Relaxed surfaces of Sn4TiS6 (Cc)

Miller indices refer to the conventional cell with roughly a = 16.0 Å, b = 6.9 Å, c = 11.4 Å, beta = 109.1°. A slab's termination, or an adsorbate's site, needn't be the most stable one. Unless it was free, the lattice is the bulk crystal's, which may come from another functional.

A (10-1) slab (24 S, 16 Sn and 4 Ti atoms), relaxed in r2SCAN+rVV10 with the first 20 atoms held:
44
Lattice="6.9396 0 0 0 16.2717 0 0 0 24.1336" pbc="T T F"
Sn 0.464 7.121 10.19
Sn 3.005 15.257 10.19
S 6.157 3.904 10.709
S 4.252 12.04 10.709
S 5.494 0.207 10.811
S 4.915 8.343 10.811
Sn 4.098 2.501 11.524
Sn 6.312 10.637 11.524
S 2.459 5.195 12.61
S 1.011 13.331 12.61
Sn 4.856 6.27 12.67
Sn 5.553 14.406 12.67
S 2.935 0.176 13.187
S 0.535 8.312 13.187
Sn 0.501 2.136 13.602
Sn 2.968 10.271 13.602
S 4.978 3.007 13.954
S 5.432 11.143 13.954
Ti 1.843 6.725 14.105
Ti 1.627 14.861 14.105
S 5.312 2.425 7.472
Sn 2.693 2.714 7.452
S 5.097 10.561 7.472
Sn 0.777 10.849 7.452
S 6.325 6.303 7.975
S 4.085 14.439 7.975
Sn 6.481 0.079 8.398
Sn 3.928 8.215 8.398
Ti 5.306 4.393 8.7
Ti 5.104 12.529 8.7
S 3.106 4.833 8.889
S 0.364 12.969 8.889
S 1.892 1.199 9.397
S 1.578 9.335 9.397
S 3.79 7.856 14.528
S 6.619 15.992 14.528
Sn 3.926 1.05 15.437
Sn 6.483 9.186 15.437
S 1.662 2.384 15.941
S 0.856 5.869 15.908
S 1.808 10.52 15.941
S 2.613 14.005 15.908
Sn 3.022 4.476 15.961
Sn 0.448 12.612 15.961

A (10-1) slab (24 S, 16 Sn and 4 Ti atoms), relaxed in r2SCAN+rVV10 with the first 18 atoms held:
44
Lattice="6.9396 0 0 0 16.2717 0 0 0 25.1174" pbc="T T F"
S 1.962 0.871 10.493
S 1.508 9.007 10.493
Ti 5.097 4.589 10.644
Ti 5.312 12.725 10.644
S 3.141 5.733 11.02
S 0.329 13.869 11.02
Sn 0.464 7.121 11.989
Sn 3.005 15.257 11.989
S 6.157 3.904 12.508
S 4.252 12.04 12.508
S 5.494 0.207 12.61
S 4.915 8.343 12.61
Sn 4.098 2.501 13.322
Sn 6.312 10.637 13.322
S 2.459 5.195 14.408
S 1.011 13.331 14.408
Sn 4.856 6.27 14.468
Sn 5.553 14.406 14.468
S 2.69 6.799 7.68
S 0.78 14.934 7.68
Sn 2.881 0.014 8.227
Sn 0.589 8.15 8.227
Sn 2.265 4.533 8.878
Sn 1.205 12.669 8.878
S 4.555 3.204 9.02
S 5.854 11.34 9.02
S 6.468 6.165 9.725
S 3.942 14.301 9.725
Sn 3.87 8.043 9.861
Sn 6.539 16.179 9.861
Sn 0.166 1.76 14.423
Sn 3.304 9.896 14.423
S 2.9 0.204 15.178
S 0.57 8.34 15.178
S 5.189 2.845 15.558
S 5.22 10.981 15.558
Ti 1.835 6.658 16.011
Ti 1.635 14.793 16.011
S 3.849 7.784 16.344
S 6.56 15.92 16.344
Sn 4.035 0.228 17.457
Sn 6.374 8.364 17.457
S 0.632 6.109 17.811
S 2.838 14.245 17.811

A (20-1) slab (24 S, 16 Sn and 4 Ti atoms), relaxed in r2SCAN+rVV10 with the first 18 atoms held:
44
Lattice="6.9396 0 0 3.4698 11.5401 0 0 0 29.9434" pbc="T T F"
Sn 5.553 0.312 12.136
S 4.481 10.868 12.572
Sn 2.842 7.975 12.834
S 6.611 2.561 13.02
Ti 1.627 1.37 13.206
Sn 3.934 4.237 13.249
S 8.385 5.608 13.245
Sn 6.438 8.596 14.85
S 8.901 9.532 14.766
S 2.687 1.611 15.177
S 4.005 6.663 15.374
Sn 1.387 4.61 15.844
S 5.928 3.626 16.28
Sn 0.628 0.733 16.542
S 7.268 6.859 16.728
Ti 5.312 5.669 16.914
Sn 3.005 8.536 16.957
S 5.494 9.907 16.953
Sn 9.573 11.155 7.494
S 7.556 9.482 7.803
S 2.24 1.226 7.875
S 3.972 9.387 8.833
Sn 4.495 5.667 8.905
Sn 3.718 2.687 9.081
S 2.011 6.163 9.108
Ti 8.888 8.422 9.323
S 5.668 1.113 9.566
Sn 6.154 10.889 9.624
Sn 7.407 4.405 11.18
S 7.918 8.973 11.261
S 5.057 5.712 11.374
S 2.905 2.454 11.563
S 1.494 2.4 18.293
Sn 3.925 1.278 18.52
S 4.46 5.711 18.934
S 9.818 11.015 19.111
Sn 6.622 4.216 19.633
Sn 5.566 8.879 19.579
S 7.866 7.942 20.149
S 6.46 11.18 20.392
S 4.961 2.562 20.528
Ti 8.458 10.052 20.654
Sn 7.047 0.944 21.173
S 9.416 10.658 22.566

A (111) slab (36 S, 24 Sn and 6 Ti atoms), relaxed in r2SCAN+rVV10 with the first 32 atoms held:
66
Lattice="8.7008 0 0 -0.6458 13.2908 0 0 0 31.4397" pbc="T T F"
Sn 5.414 13.206 12.404
Sn -0.027 10.615 12.486
S 3.304 3.105 12.736
S 7.767 2.028 12.984
Sn 6.794 4.495 12.989
S 7.213 8.36 13.412
S 0.613 5.127 13.687
Sn 1.643 1.38 13.818
Sn 1.043 7.648 14.333
S 7.559 12.134 14.347
Sn 5.488 9.804 14.815
S 2.007 10.686 15.319
S 4.621 1.493 15.67
Sn 7.242 1.588 15.741
Sn 3.852 4.001 15.901
Ti 0.395 4.761 15.944
S 4.117 7.893 16.006
S 6.925 4.189 16.123
Ti -0.014 11.29 16.104
S 1.571 3.009 16.729
S 7.345 9.537 16.741
S 0.791 6.777 16.8
Sn 2.646 9.448 17.54
Sn 5.906 6.857 17.622
S -0.109 12.638 17.872
Sn 4.027 0.737 18.125
S 4.354 11.561 18.12
S 4.446 4.603 18.548
S 6.546 1.369 18.823
Sn 6.931 10.912 18.954
Sn 6.976 3.89 19.469
S 4.791 8.376 19.483
Sn 3.81 0.82 7.855
S 1.694 12.089 8.41
S 3.82 8.496 8.687
S 2.283 2.54 9.067
Sn 4.109 10.964 9.173
Sn 0.464 0.169 9.59
S 5.333 1.112 10.071
S 7.3 5.212 10.569
Sn 1.157 5.413 10.826
Sn 6.419 7.699 10.844
Ti 3.148 8.396 10.821
Ti 3.346 1.825 10.92
S 0.909 7.943 10.929
S 6.919 11.66 10.915
S 3.546 10.478 11.602
S 2.098 0.042 11.651
S 4.256 6.802 11.969
Sn 2.643 6.068 19.894
Sn 1.244 0.081 20.505
S 1.346 10.867 20.553
S 8.045 7.508 20.749
S 1.342 4.179 20.922
Sn 3.934 11.137 20.873
Ti 6.324 1.017 21.096
Ti 5.821 7.611 21.33
S 4.192 0.357 21.439
S 7.08 12.599 21.636
S 4.768 5.672 21.789
S 6.802 3.01 21.907
Sn 0.182 9.431 22.42
Sn 0.194 5.615 22.575
S 2.023 7.601 22.556
S 5.521 8.868 23.153
Sn 4.075 6.921 23.943

A (110) slab (24 S, 16 Sn and 4 Ti atoms), relaxed in r2SCAN+rVV10 with the first 19 atoms held:
44
Lattice="8.7008 0 0 -3.4132 10.8284 0 0 0 28.3466" pbc="T T F"
S 2.058 0.742 11.608
S 4.117 9.774 11.74
S -0.934 3.177 11.861
Sn 6.059 1.042 12.353
Sn 1.643 3.002 12.903
S 0.791 9.168 12.969
Ti 0.395 6.987 13.171
Sn 3.852 6.298 13.494
S -1.776 6.568 13.6
Sn -2.795 9.629 13.654
S 4.621 3.981 14.48
Sn 7.242 4.098 14.498
S 8.205 1.02 14.572
S 1.571 5.817 14.693
S 4.446 8.083 15.539
S 2.653 0.206 16.114
Sn 2.72 10.019 16.088
Ti 0.632 1.11 16.519
Sn -1.725 7.892 16.688
Sn 0.209 10.682 7.74
S 2.14 1.884 8.162
S -1.146 9.052 9.262
S 5.217 0.902 9.635
Sn -3.059 10.814 9.77
Ti 3.272 2.009 10.109
Sn 1.213 8.686 10.47
S 3.338 3.98 11.092
Sn 6.881 5.49 11.103
S 0.689 6.149 11.057
Sn 4.077 4.326 17.126
S 6.482 5.363 17.196
S 0.283 3.17 17.356
S 1.455 8.767 17.837
S 4.669 10.626 17.854
S 5.153 2.183 18.169
Sn 0.035 10.661 18.619
S -1.932 8.241 19.191
Sn 7.648 2.041 19.308
Sn 1.282 4.97 19.251
Ti 6.353 6.041 19.402
S 4.253 5.534 20.028
S 1.922 2.858 20.432
S -0.966 4.769 20.613
Sn 4.382 3.031 20.699
